Relaxed point defects in In3GaSb4 (I-42m)

Each is one defect in a periodic cell, named by the atoms that it adds and removes. Nearby atoms may have rearranged, and its site needn't be the most stable one. Unless it was free, the lattice is the bulk crystal's, which may come from another functional.

One interstitial S atom (Ga6In18SSb24, charge -1, atomic moments summing to 0.6 μB), relaxed in r2SCAN+rVV10:
49
Lattice="3.2096 -9.6289 -6.4066 3.2096 9.6289 -6.4066 9.6289 -3.2096 6.4066" pbc="T T T"
In 6.484 -3.186 -9.596
Sb 4.88 -1.547 -7.95
Sb 11.366 -1.469 -8.026
Sb 4.914 4.918 -8.002
Sb 7.987 -4.874 -7.944
Sb 7.938 1.533 -7.937
In 9.666 -3.114 -6.474
In 3.25 3.228 -6.465
Ga 6.367 -6.365 -6.443
Ga 6.398 -0.005 -6.413
Ga 12.866 -0.009 -6.358
In 3.258 -3.213 -6.316
Sb 7.846 -7.927 -4.945
Sb 7.947 -1.528 -4.9
Sb 4.852 1.523 -4.907
Sb 11.333 1.566 -4.861
Sb 7.953 4.925 -4.89
Sb 4.896 7.975 -4.879
Sb 4.959 -4.854 -4.815
Sb 11.285 -4.713 -4.844
Sb 14.415 -1.534 -4.846
In 9.67 -6.472 -3.288
In 9.648 -0.011 -3.266
In 6.368 3.248 -3.304
In 6.403 -9.583 -3.234
In 3.248 -6.397 -3.217
In 12.857 -3.142 -3.155
In 3.188 0.047 -3.189
In 9.687 6.325 -3.152
In 6.472 -3.171 -3.147
In 12.784 3.285 -3.143
Sb 8.066 1.696 -1.724
Sb 8.122 -4.793 -1.575
Sb 4.739 -1.635 -1.553
Sb 11.129 -1.661 -1.521
Sb 1.63 1.718 -1.541
Sb 11.175 -8.058 -1.412
Sb 11.054 4.623 -1.392
In 6.415 -6.41 0
Ga 9.66 -3.326 -0.013
Ga 3.211 -3.18 -0.024
In 6.5 0.025 0.009
In 12.806 6.388 -0.047
Ga 9.369 2.968 0.255
Sb 8.115 -1.869 1.504
Sb 11.186 -4.76 1.583
S 7.967 1.516 1.65
Sb 11.305 1.65 1.57
In 9.55 0.001 3.122

One interstitial B atom (BGa6In18Sb24, charge +1), loosely relaxed in r2SCAN+rVV10:
49
Lattice="3.2096 -9.6289 -6.4066 3.2096 9.6289 -6.4066 9.6289 -3.2096 6.4066" pbc="T T T"
In 6.268 -3.301 -9.654
In 9.521 -0.104 -9.507
In 6.318 3.139 -9.516
Sb 7.862 -4.877 -7.912
Sb 4.922 -1.567 -7.924
Sb 11.263 -1.594 -7.866
Sb 7.885 1.48 -7.882
Sb 4.788 4.824 -7.858
In 3.268 -3.292 -6.456
In 9.567 3.164 -6.361
Ga 6.371 6.376 -6.389
Ga 6.422 -6.392 -6.295
In 9.624 -3.326 -6.334
Ga 12.761 -0.056 -6.297
Ga 6.391 -0.03 -6.295
In 3.356 -9.481 -6.236
Sb 7.835 -8.047 -4.778
Sb 11.242 -5.205 -4.823
Sb 4.805 -4.953 -4.78
Sb 7.961 -1.571 -4.769
Sb 14.274 -1.618 -4.778
Sb 4.856 1.539 -4.764
Sb 11.201 1.474 -4.784
Sb 7.863 4.817 -4.831
Sb 4.831 7.851 -4.819
In 12.773 -3.41 -3.196
In 6.369 -3.258 -3.174
In 3.151 -0.038 -3.175
In 9.494 -6.561 -3.078
In 9.571 -0.016 -3.018
In 6.403 3.195 -3.043
Sb 8.021 -4.792 -1.498
Sb 11.134 -1.809 -1.532
Sb 4.669 -1.737 -1.546
Sb 1.754 1.735 -1.488
Sb 11.08 -8.178 -1.434
Sb 8.094 1.711 -1.295
Ga 10.409 3.989 -0.698
Ga 9.576 -3.287 0.029
In 6.274 -0.005 -0.006
In 12.682 -0.048 0.082
B 9.235 2.819 0.423
Sb 11.249 -4.796 1.44
Sb 8.038 -1.635 1.44
Sb 10.833 1.605 1.583
In 9.785 -6.553 3.049
In 6.266 -3.076 3.047
In 9.487 -0.14 3.339
Sb 8.597 -4.241 4.238

One interstitial B atom (BGa6In18Sb24, charge -1), loosely relaxed in r2SCAN+rVV10:
49
Lattice="3.2096 -9.6289 -6.4066 3.2096 9.6289 -6.4066 9.6289 -3.2096 6.4066" pbc="T T T"
In 6.409 3.224 -9.588
In 6.517 -3.27 -9.546
In 9.488 0.009 -9.464
Sb 11.309 -1.507 -7.961
Sb 8.042 -4.936 -7.872
Sb 4.992 -1.562 -7.905
Sb 4.806 4.835 -7.914
Sb 7.866 1.576 -7.818
In 3.235 -9.567 -6.374
In 9.649 -3.176 -6.351
Ga 6.34 -6.232 -6.29
Ga 6.388 0.02 -6.269
In 3.163 3.19 -6.302
Ga 6.323 6.299 -6.317
Sb 11.387 -4.867 -4.883
Sb 14.355 -1.497 -4.866
Sb 11.312 1.599 -4.91
Sb 4.757 -4.708 -4.825
Sb 7.973 -1.515 -4.766
Sb 7.98 4.872 -4.781
Sb 4.87 7.96 -4.827
Sb 4.897 1.556 -4.72
Sb 7.604 -7.511 -4.376
In 10.469 -7.478 -4.259
In 12.951 -3.261 -3.17
In 3.184 -0.09 -3.216
In 9.794 -0.029 -3.201
In 6.532 -3.296 -3.072
In 6.598 3.068 -2.992
Sb 8.343 -5.015 -1.812
Sb 11.279 4.993 -1.756
Sb 11.207 -8.144 -1.609
Sb 4.594 -1.865 -1.548
Sb 11.252 -1.75 -1.529
Sb 1.878 1.629 -1.398
Sb 8.443 1.618 -1.346
Ga 9.472 -3.241 -0.184
In 6.474 -6.275 -0.087
In 12.737 -6.324 -0.064
Ga 9.863 3.499 -0.098
Ga 9.624 -9.579 -0.022
In 5.423 0.205 0.146
B 7.61 0.577 0.468
Sb 8.332 -1.369 1.337
Sb 11.066 -4.652 1.458
Sb 11.185 1.771 1.578
In 6.486 -2.907 2.966
In 9.678 -6.398 3.173
In 9.868 -0.072 3.355

One interstitial B atom (BGa6In18Sb24, charge -3), loosely relaxed in r2SCAN+rVV10:
49
Lattice="3.2096 -9.6289 -6.4066 3.2096 9.6289 -6.4066 9.6289 -3.2096 6.4066" pbc="T T T"
In 6.235 -3.622 -9.792
In 9.537 -0.038 -9.628
In 6.357 3.211 -9.542
Sb 5.067 -1.635 -7.997
Sb 7.967 -4.914 -7.855
Sb 11.264 -1.513 -7.944
Sb 7.895 1.508 -7.886
Sb 4.792 4.867 -7.869
Ga 6.412 6.369 -6.37
In 3.331 -9.588 -6.327
In 9.585 -3.17 -6.33
Ga 6.339 0.039 -6.303
Ga 6.393 -6.222 -6.123
Sb 11.351 -4.873 -4.909
Sb 14.358 -1.533 -4.876
Sb 11.324 1.578 -4.933
Sb 4.688 -4.684 -4.771
Sb 7.955 4.808 -4.812
Sb 4.81 7.801 -4.79
Sb 7.904 -1.516 -4.748
Sb 4.796 1.541 -4.717
In 10.391 -7.485 -4.235
Sb 7.573 -7.267 -4.01
In 12.948 -3.327 -3.178
In 9.818 -0.085 -3.234
In 6.498 -3.338 -3.014
In 3.372 -0.276 -3.038
In 6.475 3.071 -2.999
Sb 8.421 -4.991 -1.762
Sb 11.348 5.077 -1.8
Sb 11.281 -8.198 -1.618
Sb 11.269 -1.786 -1.538
Sb 8.485 1.68 -1.479
Sb 2.042 1.564 -1.292
Sb 4.979 -1.754 -1.223
In 5.452 1.115 -0.353
Ga 9.857 3.612 -0.201
Ga 9.644 -9.59 -0.05
In 6.48 -6.3 -0.143
In 12.752 -6.276 -0.097
Ga 9.495 -3.2 -0.085
In 12.696 0.019 0.129
B 8.215 0.774 0.591
Sb 8.164 -1.375 1.319
Sb 10.571 1.45 1.351
Sb 11.139 -4.608 1.517
In 6.384 -2.944 2.971
In 9.692 -6.402 3.139
In 9.826 -0.377 3.458

One interstitial B atom (BGa6In18Sb24, charge -2, atomic moments summing to 0.5 μB), loosely relaxed in r2SCAN+rVV10:
49
Lattice="3.2096 -9.6289 -6.4066 3.2096 9.6289 -6.4066 9.6289 -3.2096 6.4066" pbc="T T T"
In 9.58 -0.002 -9.584
In 6.416 3.208 -9.59
In 6.532 -3.297 -9.52
Sb 11.311 -1.527 -7.97
Sb 4.995 -1.576 -7.89
Sb 7.899 1.509 -7.881
Sb 4.804 4.811 -7.924
Sb 8.06 -4.965 -7.837
In 3.288 -9.567 -6.406
Ga 6.35 6.271 -6.352
In 9.657 -3.174 -6.332
Ga 6.403 0.029 -6.271
In 3.172 3.177 -6.278
Ga 6.364 -6.281 -6.23
Sb 11.386 -4.879 -4.862
Sb 4.712 -4.703 -4.856
Sb 14.376 -1.522 -4.886
Sb 11.32 1.573 -4.937
Sb 4.879 7.912 -4.85
Sb 7.966 4.813 -4.791
Sb 7.958 -1.531 -4.748
Sb 4.885 1.51 -4.691
In 10.398 -7.483 -4.245
Sb 7.556 -7.244 -4.081
In 12.965 -3.269 -3.168
In 9.809 -0.043 -3.204
In 6.486 -3.341 -3.077
In 3.274 -0.252 -3.146
In 6.589 3.027 -2.975
Sb 8.361 -4.998 -1.797
Sb 11.29 4.985 -1.762
Sb 11.244 -8.168 -1.631
Sb 11.259 -1.755 -1.515
Sb 4.762 -1.866 -1.384
Sb 1.954 1.602 -1.436
Sb 8.473 1.62 -1.344
Ga 9.422 -3.176 -0.153
Ga 9.651 -9.598 -0.05
In 6.467 -6.306 -0.125
In 12.68 -6.293 -0.063
In 5.262 0.686 -0.087
Ga 9.873 3.506 -0.084
B 7.506 0.64 0.436
Sb 8.196 -1.311 1.301
Sb 11.036 -4.602 1.473
Sb 11.183 1.764 1.59
In 6.457 -2.949 2.948
In 9.677 -6.415 3.149
In 9.86 -0.145 3.31

One interstitial B atom (BGa6In18Sb24, atomic moments summing to 0.5 μB), loosely relaxed in r2SCAN+rVV10:
49
Lattice="3.2096 -9.6289 -6.4066 3.2096 9.6289 -6.4066 9.6289 -3.2096 6.4066" pbc="T T T"
In 6.516 -3.243 -9.562
In 6.414 3.222 -9.589
In 9.525 0.012 -9.492
Sb 11.321 -1.496 -7.952
Sb 8.029 -4.907 -7.879
Sb 4.989 -1.547 -7.912
Sb 4.832 4.847 -7.916
Sb 7.901 1.58 -7.848
In 3.227 -9.569 -6.382
In 9.651 -3.167 -6.363
Ga 6.292 -6.212 -6.344
Ga 6.408 0.032 -6.302
In 3.181 3.209 -6.305
Ga 6.348 6.319 -6.323
Sb 11.373 -4.847 -4.867
Sb 14.359 -1.502 -4.858
Sb 11.294 1.593 -4.881
Sb 4.742 -4.707 -4.834
Sb 7.975 -1.508 -4.792
Sb 7.985 4.852 -4.792
Sb 4.886 7.971 -4.844
Sb 4.911 1.55 -4.745
Sb 7.632 -7.498 -4.447
In 10.469 -7.428 -4.181
In 12.94 -3.244 -3.157
In 3.213 -0.104 -3.226
In 9.757 -0.036 -3.185
In 6.575 -3.33 -3.128
In 6.546 3.097 -3.013
Sb 8.356 -5.031 -1.807
Sb 11.277 4.935 -1.725
Sb 11.205 -8.152 -1.566
Sb 4.665 -1.88 -1.576
Sb 11.249 -1.724 -1.518
Sb 1.858 1.616 -1.442
Sb 8.368 1.606 -1.328
Ga 9.484 -3.235 -0.198
In 6.491 -6.291 -0.086
In 12.739 -6.298 -0.068
Ga 9.829 3.478 -0.059
Ga 9.615 -9.587 0.017
In 5.435 0.179 0.145
B 7.679 0.619 0.575
Sb 8.238 -1.429 1.354
Sb 11.057 -4.646 1.467
Sb 11.192 1.767 1.583
In 6.455 -2.987 3.041
In 9.687 -6.414 3.171
In 9.83 -0.06 3.331

One interstitial P atom (Ga6In18PSb24, charge -3), loosely relaxed in r2SCAN+rVV10:
49
Lattice="3.2096 -9.6289 -6.4066 3.2096 9.6289 -6.4066 9.6289 -3.2096 6.4066" pbc="T T T"
In 6.352 -3.243 -9.575
In 6.396 3.162 -9.571
Sb 11.757 -1.084 -8.473
Sb 4.87 -1.533 -7.86
Sb 7.916 1.471 -7.882
Sb 4.838 4.811 -7.889
Sb 7.893 -4.787 -7.846
In 9.93 -2.942 -6.697
Ga 5.954 -6.203 -6.578
Ga 6.368 6.387 -6.362
Ga 6.409 -0.037 -6.298
In 9.597 3.161 -6.34
In 3.256 -2.939 -5.988
Sb 7.521 -7.431 -4.958
Sb 11.192 -4.921 -4.872
Sb 7.99 -1.656 -4.883
Sb 14.357 -1.573 -4.872
Sb 4.793 7.954 -4.886
Sb 11.259 1.432 -4.812
Sb 4.856 1.501 -4.781
Sb 7.864 4.822 -4.806
Sb 4.855 -4.74 -4.653
P 10.028 -9.21 -3.738
In 6.34 -9.445 -3.402
In 12.861 -3.321 -3.253
In 10.014 -6.77 -3.058
In 9.539 -0.104 -3.118
In 12.746 3.119 -3.118
In 6.317 3.21 -3.062
In 6.642 -3.3 -3.012
In 3.291 0.002 -2.977
Sb 1.471 1.733 -1.747
Sb 8.274 -5.112 -1.581
Sb 11.21 -1.801 -1.567
Sb 11.054 4.729 -1.553
Sb 8.005 1.613 -1.453
Sb 4.832 -1.725 -1.389
Sb 11.779 -8.062 -1.192
Ga 9.819 -3.561 -0.101
Ga 9.843 -9.432 -0.017
Ga 9.552 3.206 0.042
In 12.762 -0.066 0.066
In 6.05 0.312 0.22
Sb 8.083 -1.992 0.866
Sb 11.06 1.632 1.564
Sb 11.117 -4.666 1.856
In 9.31 -0.27 2.774
In 6.605 -3.23 2.917
In 9.59 -3.2 6.32

One interstitial P atom (Ga6In18PSb24, charge -1), loosely relaxed in r2SCAN+rVV10:
49
Lattice="3.2096 -9.6289 -6.4066 3.2096 9.6289 -6.4066 9.6289 -3.2096 6.4066" pbc="T T T"
In 6.377 -3.093 -9.552
In 6.408 3.082 -9.403
P 6.849 0.781 -8.521
Sb 11.439 -1.731 -8.058
Sb 7.895 -4.876 -7.995
Sb 4.546 -1.787 -7.864
Sb 5.022 4.89 -7.787
Sb 9.044 1.005 -7.354
In 9.526 -3.125 -6.491
Ga 5.914 0.031 -6.525
Ga 6.39 -6.408 -6.414
Ga 12.694 -0.068 -6.437
In 15.981 -3.131 -6.281
Ga 6.414 6.568 -6.26
Sb 7.839 -1.317 -5.074
Sb 8.148 -7.864 -5.049
Sb 11.247 -4.783 -4.93
Sb 11.387 1.666 -4.888
Sb 14.273 -1.429 -4.827
Sb 4.726 1.613 -4.804
Sb 7.967 4.971 -4.812
Sb 4.898 -5.017 -4.702
Sb 4.906 8.117 -4.733
In 9.658 0.055 -3.358
In 6.841 -9.591 -3.341
In 6.48 -3.09 -3.326
In 9.682 -6.366 -3.209
In 12.834 -3.23 -3.204
In 6.42 3.226 -3.218
In 3.172 -0.007 -3.119
In 13.002 3.11 -3.115
Sb 11.051 -8.2 -1.559
Sb 8.203 -4.569 -1.634
Sb 11.189 -1.593 -1.615
Sb 8.171 1.7 -1.63
Sb 4.762 -1.699 -1.543
Sb 1.619 1.672 -1.503
Sb 11.321 4.652 -1.475
In 6.531 -0.019 -0.124
In 6.524 -6.126 -0.039
Ga 9.742 -3.145 -0.022
In 12.755 0.105 0.014
Ga 9.581 3.276 -0.004
In 12.669 -6.699 0.169
Sb 8.165 -1.674 1.511
Sb 11.168 -4.752 1.583
Sb 11.114 1.785 1.569
In 6.663 -3.352 3.211
In 9.642 0.029 3.206

One interstitial P atom (Ga6In18PSb24, charge +1), loosely relaxed in r2SCAN+rVV10:
49
Lattice="3.2096 -9.6289 -6.4066 3.2096 9.6289 -6.4066 9.6289 -3.2096 6.4066" pbc="T T T"
In 6.485 -3.278 -9.566
In 6.388 3.248 -9.576
In 9.419 -0.016 -9.425
Sb 8.013 -4.918 -7.875
Sb 4.955 -1.579 -7.932
Sb 11.311 -1.452 -7.946
Sb 4.833 4.899 -7.924
Sb 7.837 1.598 -7.824
In 3.246 -9.557 -6.352
In 9.69 -3.191 -6.404
In 3.22 3.207 -6.352
Ga 6.293 -6.213 -6.338
Ga 6.362 0.004 -6.324
Ga 6.347 6.348 -6.316
Sb 11.355 -4.905 -4.902
Sb 7.992 -1.517 -4.871
Sb 11.354 1.593 -4.89
Sb 4.77 -4.738 -4.809
Sb 14.374 -1.501 -4.847
Sb 4.87 1.522 -4.773
Sb 7.941 4.868 -4.779
Sb 4.857 7.95 -4.824
Sb 7.525 -7.738 -4.609
In 9.698 -6.531 -3.304
In 9.822 -0.114 -3.287
In 12.941 -3.293 -3.225
In 6.522 -3.221 -3.198
In 3.168 -0.021 -3.181
In 6.463 3.1 -3.063
Sb 11.238 4.98 -1.655
Sb 11.213 -8.137 -1.585
Sb 8.162 -4.818 -1.6
Sb 4.636 -1.84 -1.591
Sb 11.309 -1.734 -1.572
Sb 8.471 1.681 -1.578
Sb 1.793 1.684 -1.428
Ga 9.699 -3.248 -0.149
Ga 9.83 3.395 -0.063
Ga 9.668 -9.584 0.007
In 6.417 -6.369 0.018
In 12.766 -6.353 -0.032
In 5.545 0.12 0.093
P 7.861 0.763 0.713
Sb 11.119 -4.701 1.529
Sb 8.364 -1.626 1.459
Sb 11.201 1.72 1.536
In 6.395 -3.004 3.079
In 9.625 -6.367 3.229
In 9.82 -0.019 3.291

One interstitial P atom (Ga6In18PSb24, charge -2, atomic moments summing to 0.5 μB), loosely relaxed in r2SCAN+rVV10:
49
Lattice="3.2096 -9.6289 -6.4066 3.2096 9.6289 -6.4066 9.6289 -3.2096 6.4066" pbc="T T T"
In 6.356 -3.244 -9.598
In 6.374 3.14 -9.565
Sb 11.585 -1.236 -8.29
Sb 7.968 -4.768 -7.896
Sb 4.892 -1.54 -7.882
Sb 7.919 1.488 -7.88
Sb 4.846 4.822 -7.9
In 9.887 -2.986 -6.587
Ga 6.129 -6.131 -6.519
In 9.621 3.184 -6.366
Ga 6.386 6.38 -6.377
Ga 6.413 -0.033 -6.307
In 3.378 -3.114 -6.074
Sb 7.522 -7.813 -5.157
Sb 11.226 -4.924 -4.891
Sb 7.99 -1.621 -4.867
Sb 14.332 -1.559 -4.879
Sb 4.793 7.916 -4.897
Sb 4.853 1.5 -4.784
Sb 11.272 1.468 -4.815
Sb 7.899 4.838 -4.828
Sb 4.93 -4.824 -4.605
P 9.948 -9.257 -3.766
In 9.588 -6.715 -3.396
In 6.3 -9.551 -3.322
In 12.837 -3.304 -3.224
In 9.575 -0.073 -3.135
In 6.355 3.2 -3.112
In 12.792 3.152 -3.146
In 6.585 -3.206 -2.998
In 3.203 0.093 -2.984
Sb 8.235 -4.977 -1.572
Sb 1.482 1.841 -1.622
Sb 11.107 4.744 -1.556
Sb 11.194 -1.776 -1.548
Sb 8.058 1.641 -1.489
Sb 4.764 -1.687 -1.437
Sb 11.41 -7.835 -1.332
Ga 9.768 -9.457 -0.022
Ga 9.882 -3.556 -0.047
Ga 9.602 3.215 0.021
In 12.784 -0.058 0.058
In 6.334 0.058 0.14
Sb 8.24 -1.977 1.138
Sb 11.078 1.633 1.558
Sb 11.269 -4.772 1.778
In 6.549 -3.212 3.008
In 9.3 -0.023 3.018
In 9.606 -3.182 6.358

One interstitial P atom (Ga6In18PSb24, atomic moments summing to 0.5 μB), loosely relaxed in r2SCAN+rVV10:
49
Lattice="3.2096 -9.6289 -6.4066 3.2096 9.6289 -6.4066 9.6289 -3.2096 6.4066" pbc="T T T"
In 6.404 -3.169 -9.576
In 6.369 3.164 -9.475
P 6.832 0.833 -8.646
Sb 7.909 -4.903 -7.96
Sb 11.494 -1.754 -7.991
Sb 4.634 -1.752 -7.913
Sb 4.988 4.884 -7.797
Sb 8.96 1.034 -7.404
Ga 5.975 0.097 -6.576
In 9.554 -3.157 -6.471
Ga 6.375 -6.42 -6.389
Ga 12.711 -0.013 -6.423
In 15.989 -3.121 -6.321
Sb 7.896 -1.288 -5.099
Sb 8.049 -7.89 -4.927
Sb 11.244 -4.81 -4.902
Sb 14.28 -1.427 -4.859
Sb 4.77 1.634 -4.826
Sb 11.397 1.66 -4.825
Sb 7.943 5 -4.783
Sb 4.874 8.054 -4.796
Sb 4.892 -4.96 -4.74
In 6.821 -9.813 -3.34
In 6.488 -3.083 -3.33
In 9.66 0.054 -3.297
In 9.68 -6.388 -3.185
In 12.85 -3.226 -3.223
In 3.199 0.004 -3.162
In 6.431 3.226 -3.194
Sb 8.158 -4.617 -1.623
Sb 4.778 -1.673 -1.563
Sb 11.185 -1.634 -1.612
Sb 8.142 1.691 -1.585
Sb 11.087 -8.173 -1.542
Sb 1.648 1.668 -1.522
Sb 11.299 4.651 -1.467
In 6.468 0.011 -0.056
Ga 9.694 -3.157 -0.026
In 12.738 0.084 0.01
Ga 9.574 3.266 0.011
In 12.704 -6.613 0.133
In 6.524 -6.143 0.097
Ga 3.218 -3.084 0.086
Sb 8.15 -1.656 1.511
Sb 11.164 -4.725 1.564
Sb 11.103 1.758 1.568
In 6.68 -3.343 3.204
In 9.639 0.016 3.217
In 9.804 -6.465 3.3

One interstitial N atom (Ga6In18NSb24, charge -3), loosely relaxed in r2SCAN+rVV10:
49
Lattice="3.2096 -9.6289 -6.4066 3.2096 9.6289 -6.4066 9.6289 -3.2096 6.4066" pbc="T T T"
In 6.503 -3.191 -9.632
Sb 7.989 -4.908 -7.973
Sb 4.905 -1.56 -7.955
Sb 11.39 -1.481 -8.039
Sb 4.952 4.922 -8.02
Sb 7.956 1.538 -7.935
Ga 6.305 -6.432 -6.506
In 9.678 -3.148 -6.501
In 3.281 3.217 -6.487
Ga 6.422 -0.007 -6.405
In 3.266 -3.2 -6.286
Ga 12.868 -0.005 -6.345
Sb 7.77 -7.926 -4.94
Sb 11.32 -4.73 -4.873
Sb 7.962 -1.567 -4.905
Sb 14.45 -1.559 -4.882
Sb 4.842 1.49 -4.902
Sb 11.349 1.572 -4.858
Sb 7.995 4.926 -4.913
Sb 4.892 7.98 -4.937
Sb 5.007 -4.834 -4.834
In 9.923 -6.784 -3.502
In 6.391 3.242 -3.353
In 3.275 -6.394 -3.259
In 9.665 -0.022 -3.289
In 6.382 -9.622 -3.233
In 12.889 -3.154 -3.179
In 6.505 -3.198 -3.07
In 3.218 0.026 -3.084
In 9.752 6.279 -3.126
Sb 8.054 1.661 -1.774
Sb 8.275 -4.937 -1.739
Sb 1.538 1.824 -1.739
Sb 11.146 -1.677 -1.54
Sb 11.242 -8.104 -1.364
Sb 4.887 -1.549 -1.446
Sb 11.031 4.554 -1.327
In 6.492 -6.369 -0.059
Ga 9.644 -3.386 -0.076
Ga 3.282 -3.149 -0.063
In 6.69 0.239 0.282
Ga 9.059 2.629 0.499
Sb 8.121 -1.926 1.465
Sb 11.324 1.658 1.523
Sb 11.22 -4.723 1.592
N 7.948 1.495 1.634
In 9.302 0.213 2.875
In 9.585 -6.304 3.274
In 9.641 -3.214 6.213

One interstitial N atom (Ga6In18NSb24, charge -1), loosely relaxed in r2SCAN+rVV10:
49
Lattice="3.2096 -9.6289 -6.4066 3.2096 9.6289 -6.4066 9.6289 -3.2096 6.4066" pbc="T T T"
In 6.402 0.001 -12.747
In 6.397 -3.131 -9.592
In 6.343 2.852 -9.268
Sb 7.908 -4.863 -7.986
Sb 11.424 -1.609 -8.043
N 6.812 1.263 -7.955
Sb 4.652 -1.703 -7.917
Sb 4.998 4.87 -7.836
Sb 8.788 1.017 -7.463
Ga 5.912 0.229 -6.656
In 9.519 -3.058 -6.503
Ga 6.414 -6.387 -6.368
Ga 12.824 -0.051 -6.401
In 3.196 -3.443 -6.201
Sb 7.778 -1.255 -5.145
Sb 8.152 -7.9 -5.038
Sb 11.191 -4.798 -4.965
Sb 11.425 1.619 -4.886
Sb 8.021 4.885 -4.856
Sb 14.327 -1.575 -4.807
Sb 4.677 1.63 -4.798
Sb 4.931 8.012 -4.807
Sb 4.883 -5.121 -4.586
In 6.702 -9.572 -3.384
In 6.48 -3.088 -3.366
In 9.629 0.036 -3.395
In 9.669 -6.388 -3.198
In 12.754 -3.278 -3.213
In 6.404 3.221 -3.233
In 3.168 -0.005 -3.095
Sb 8.159 1.688 -1.65
Sb 8.215 -4.553 -1.643
Sb 11.174 -1.581 -1.622
Sb 11.142 -8.134 -1.521
Sb 4.779 -1.708 -1.549
Sb 1.642 1.693 -1.477
Sb 11.273 4.665 -1.528
In 6.606 -6.224 -0.092
In 6.551 -0.037 -0.115
Ga 9.759 -3.152 -0.017
In 12.733 0.132 0.013
Ga 9.557 3.281 -0.03
Ga 3.264 -3.158 0.099
Sb 8.174 -1.688 1.526
Sb 11.211 -4.755 1.57
Sb 11.077 1.79 1.562
In 6.578 -3.301 3.206
In 9.643 0.019 3.22
In 9.783 -6.498 3.26

One interstitial N atom (Ga6In18NSb24, charge -2, atomic moments summing to 0.6 μB), loosely relaxed in r2SCAN+rVV10:
49
Lattice="3.2096 -9.6289 -6.4066 3.2096 9.6289 -6.4066 9.6289 -3.2096 6.4066" pbc="T T T"
In 6.497 -3.177 -9.64
Sb 7.999 -4.888 -7.99
Sb 4.903 -1.565 -7.951
Sb 11.396 -1.481 -8.043
Sb 4.957 4.932 -8.023
Sb 7.962 1.535 -7.943
Ga 6.312 -6.378 -6.521
In 9.683 -3.144 -6.505
In 3.284 3.22 -6.499
Ga 6.43 -0.01 -6.418
In 3.272 -3.2 -6.284
Ga 12.864 -0.017 -6.337
Sb 7.765 -7.924 -4.972
Sb 11.317 -4.74 -4.881
Sb 7.97 -1.559 -4.908
Sb 14.441 -1.565 -4.867
Sb 4.861 1.503 -4.917
Sb 11.349 1.576 -4.851
Sb 8.003 4.929 -4.92
Sb 4.894 7.99 -4.946
Sb 5.002 -4.833 -4.817
In 9.898 -6.778 -3.507
In 6.403 3.245 -3.353
In 3.269 -6.399 -3.252
In 9.668 -0.023 -3.283
In 6.393 -9.619 -3.242
In 12.884 -3.171 -3.174
In 6.511 -3.179 -3.087
In 3.229 0.035 -3.133
In 12.785 3.325 -3.122
In 9.75 6.266 -3.119
Sb 8.06 1.668 -1.76
Sb 8.267 -4.924 -1.725
Sb 1.546 1.818 -1.708
Sb 11.154 -1.676 -1.544
Sb 4.883 -1.535 -1.444
Sb 11.223 -8.094 -1.349
Sb 11.02 4.544 -1.307
In 6.493 -6.384 -0.058
Ga 9.666 -3.381 -0.086
Ga 3.282 -3.145 -0.068
In 6.692 0.224 0.271
Ga 9.047 2.606 0.525
Sb 8.121 -1.945 1.47
Sb 11.324 1.652 1.521
Sb 11.206 -4.734 1.594
N 7.937 1.463 1.666
In 9.309 0.188 2.885
In 9.611 -3.214 6.223

One interstitial N atom (Ga6In18NSb24, atomic moments summing to 0.5 μB), loosely relaxed in r2SCAN+rVV10:
49
Lattice="3.2096 -9.6289 -6.4066 3.2096 9.6289 -6.4066 9.6289 -3.2096 6.4066" pbc="T T T"
In 6.423 0.016 -12.767
In 6.414 -3.195 -9.605
In 6.288 2.94 -9.34
N 6.778 1.312 -8.055
Sb 7.914 -4.893 -7.951
Sb 4.693 -1.706 -7.953
Sb 11.474 -1.662 -7.973
Sb 4.967 4.885 -7.833
Sb 8.724 1.114 -7.555
Ga 5.895 0.277 -6.732
In 9.533 -3.098 -6.479
Ga 12.836 -0.021 -6.391
Ga 6.4 -6.411 -6.344
In 3.197 -3.403 -6.228
Sb 7.839 -1.209 -5.188
Sb 8.071 -7.929 -4.929
Sb 11.185 -4.832 -4.944
Sb 14.328 -1.578 -4.835
Sb 4.716 1.642 -4.817
Sb 11.442 1.604 -4.83
Sb 7.999 4.913 -4.823
Sb 4.915 7.968 -4.838
Sb 4.875 -5.073 -4.623
In 6.486 -3.077 -3.375
In 6.729 -9.78 -3.345
In 9.634 0.027 -3.345
In 9.665 -6.405 -3.175
In 12.768 -3.288 -3.234
In 6.413 3.219 -3.209
In 3.186 0.004 -3.133
Sb 8.18 -4.588 -1.634
Sb 4.802 -1.674 -1.568
Sb 11.182 -1.616 -1.625
Sb 8.146 1.685 -1.62
Sb 11.153 -8.129 -1.517
Sb 1.665 1.691 -1.499
Sb 11.27 4.675 -1.513
In 6.51 -0.001 -0.06
Ga 9.733 -3.158 -0.027
In 12.722 0.119 0.015
Ga 9.562 3.277 -0.025
In 6.617 -6.223 0.052
Ga 3.289 -3.162 0.052
Sb 8.17 -1.675 1.518
Sb 11.209 -4.736 1.551
Sb 11.066 1.771 1.561
In 6.609 -3.295 3.198
In 9.639 0.009 3.225
In 9.791 -6.446 3.268
